Relaxed structures: I-43d Th3Sb4(110) on C2/c SrAl4O7(001)

1 cell of Th3Sb4(110) on 1 of SrAl4O7(001), with [1-11] along [1-10]; the film is strained by −2.5% and −4.5% in the plane and +3.3% along its normal. The learned potential PET-MAD placed the film on the substrate, for up to three pairs of terminations. DFT then relaxed up to 6 Å on each side of the interface, with the rest of the substrate held and the rest of the film rigid, and the same atoms of each slab alone.

The interface (28 Al, 49 O, 28 Sb, 7 Sr and 21 Th atoms), relaxed in r2SCAN+rVV10:
133
Lattice="7.9122 0 0 2.7804 7.4076 0 0 0 57.6" pbc="T T F"
O 5.513 3.321 7.209
O 0.532 1.314 7.367
O 4.461 6.036 7.724
O 9.415 6.733 7.803
Sr 5.153 1.319 7.978
Al 3.204 7.108 8.01
Al 1.596 2.304 8.165
Al 5.341 4.657 8.225
O 1.522 3.929 8.573
Al 8.683 5.45 8.625
O 6.952 5.383 8.859
O 2.767 1.572 9.21
O 4.817 4.062 9.863
O 3.344 7.302 9.906
O 6.145 1.507 10.31
Al 2.119 0.539 10.496
O 8.833 5.983 10.462
Al 7.032 5.622 10.626
Al 6.975 0.094 10.81
Sr 2.61 3.799 10.815
Al 5.638 3.017 10.977
O 6.074 6.898 11.215
O 6.924 4.131 11.583
O 1.726 1.633 11.83
O 4.561 2.734 12.334
O 7.341 0.217 12.597
O 2.946 4.882 12.982
Al 0.644 1.4 13.176
Al 7.205 4.337 13.336
Sr 3.811 0.555 13.414
O 8.051 5.855 13.414
Al 9.769 6.114 13.491
Al 4.132 3.816 13.652
O 7.976 2.885 13.845
O 5.666 4.538 14.23
O 1.507 0.618 14.493
O 3.533 2.873 14.993
O 10.066 6.361 15.256
O 4.976 0.606 15.641
Al 3.688 7.082 15.835
Al 5.962 4.785 15.995
Sr 1.229 2.936 16.073
O 7.681 5.043 16.073
Al 8.527 6.562 16.15
Al 4.395 2.091 16.311
O 4.874 6.017 16.504
O 5.61 3.274 16.889
O 0.478 0.757 17.152
O 3.302 1.861 17.652
O 8.862 6.752 17.915
O 1.686 4.009 18.3
Al 7.297 0.527 18.493
Al 5.945 3.464 18.654
O 6.791 4.983 18.731
Sr 5.331 7.09 18.731
Al 8.51 5.241 18.809
Al 2.872 2.943 18.969
O 6.716 2.012 19.163
O 4.406 3.665 19.548
O 2.986 7.146 19.849
O 2.258 2.007 20.283
O 8.784 5.474 20.561
O 6.48 7.189 20.849
Al 2.397 6.19 21.211
Sr 7.887 1.907 21.38
Al 4.641 3.861 21.352
Al 7.246 5.774 21.379
Al 3.1 1.223 21.619
O 6.39 4.211 21.587
O 3.563 5.097 21.847
O 4.418 2.305 22.188
O 9.762 7.219 22.532
O 1.909 1.017 22.848
O 7.472 5.888 23.149
O 8.092 3.029 23.533
Al 6.922 4.241 23.461
Al 8.606 7.063 23.842
Al 4.471 2.564 24.056
O 5.402 4.032 24.149
Al 1.542 2.14 24.169
O 2.899 3.185 24.392
Sr 3.526 5.594 24.427
O 5.142 1.061 24.631
O 9.239 6.358 25.312
Sb 1.198 0.922 26.443
Th 5.925 0.306 26.942
Sb 4.768 3.291 27.417
Th 4.862 6.143 28.443
Sb 7.793 4.993 28.575
Th 2.044 2.863 29.001
Sb 7.786 0.643 29.696
Sb 4.024 0.698 29.883
Th 6.084 3.031 30.678
Sb 3.615 4.874 31.017
Th 8.725 6.227 31.528
Sb 8.895 3.092 32.196
Th 1.982 0.177 32.369
Sb 4.93 1.353 33.238
Sb 6.319 5.055 33.295
Th 3.367 3.879 34.161
Sb 10.258 6.794 34.345
Th 7.287 2.519 35.014
Sb 2.2 1.221 35.612
Th 7.375 6.696 35.802
Sb 5.262 4.402 36.679
Sb 9.219 4.402 36.734
Th 3.421 6.694 37.618
Sb 6.156 1.221 37.81
Th 3.331 2.52 38.405
Sb 6.304 6.794 39.073
Th 7.329 3.881 39.256
Sb 2.364 5.057 40.125
Sb 0.973 1.351 40.182
Th 5.932 0.175 41.048
Sb 4.911 3.091 41.232
Th 4.722 6.223 41.901
Sb 7.546 4.925 42.499
Th 2.029 2.993 42.69
Sb 3.872 0.699 43.621
Sb 7.828 0.698 43.567
Th 5.987 2.99 44.505
Sb 3.59 4.925 44.698
Th 8.689 6.259 45.311
Sb 8.951 3.159 45.906
Th 1.816 0.219 46.217
Sb 4.779 1.365 46.917
Sb 6.238 5.073 46.914
Th 3.465 3.893 48.073
Sb 10.058 6.69 48.281
Th 7.288 2.475 48.535
Th 7.069 6.691 49.347
Sb 2.082 1.413 49.524
Sb 5.616 4.173 50.481

The strained slab of I-43d Th3Sb4(110) alone (28 Sb and 21 Th atoms), relaxed in r2SCAN+rVV10:
49
Lattice="7.9122 0 0 2.7804 7.4076 0 0 0 38.4" pbc="T T F"
Sb 1.031 0.907 7.138
Sb 4.833 3.249 8.1
Th 6.058 0.442 8.207
Th 4.824 6.159 9.071
Sb 7.819 5.039 9.326
Th 2.049 2.817 9.599
Sb 7.889 0.641 10.631
Sb 3.988 0.691 10.682
Th 6.084 3.058 11.455
Sb 3.611 4.87 11.706
Th 8.724 6.21 12.306
Sb 8.913 3.096 12.944
Th 1.993 0.173 13.132
Sb 4.941 1.348 14.001
Sb 6.33 5.05 14.058
Th 3.377 3.874 14.924
Sb 10.268 6.789 15.108
Th 7.298 2.514 15.777
Sb 2.21 1.216 16.375
Th 7.386 6.691 16.565
Sb 5.273 4.397 17.442
Sb 9.229 4.397 17.497
Th 3.432 6.689 18.381
Sb 6.167 1.216 18.573
Th 3.342 2.515 19.168
Sb 6.314 6.789 19.836
Th 7.339 3.876 20.019
Sb 0.984 1.346 20.945
Sb 2.375 5.052 20.888
Th 5.943 0.17 21.811
Sb 4.922 3.086 21.995
Th 4.732 6.218 22.664
Sb 7.557 4.92 23.262
Th 2.039 2.988 23.453
Sb 7.838 0.693 24.329
Sb 3.883 0.694 24.384
Th 5.998 2.985 25.268
Sb 3.601 4.92 25.46
Th 8.7 6.254 26.074
Sb 8.962 3.154 26.669
Th 1.827 0.214 26.98
Sb 4.79 1.36 27.68
Sb 6.248 5.068 27.677
Th 3.476 3.888 28.836
Sb 10.069 6.685 29.044
Th 7.298 2.47 29.298
Th 7.079 6.686 30.11
Sb 2.092 1.408 30.286
Sb 5.627 4.168 31.244
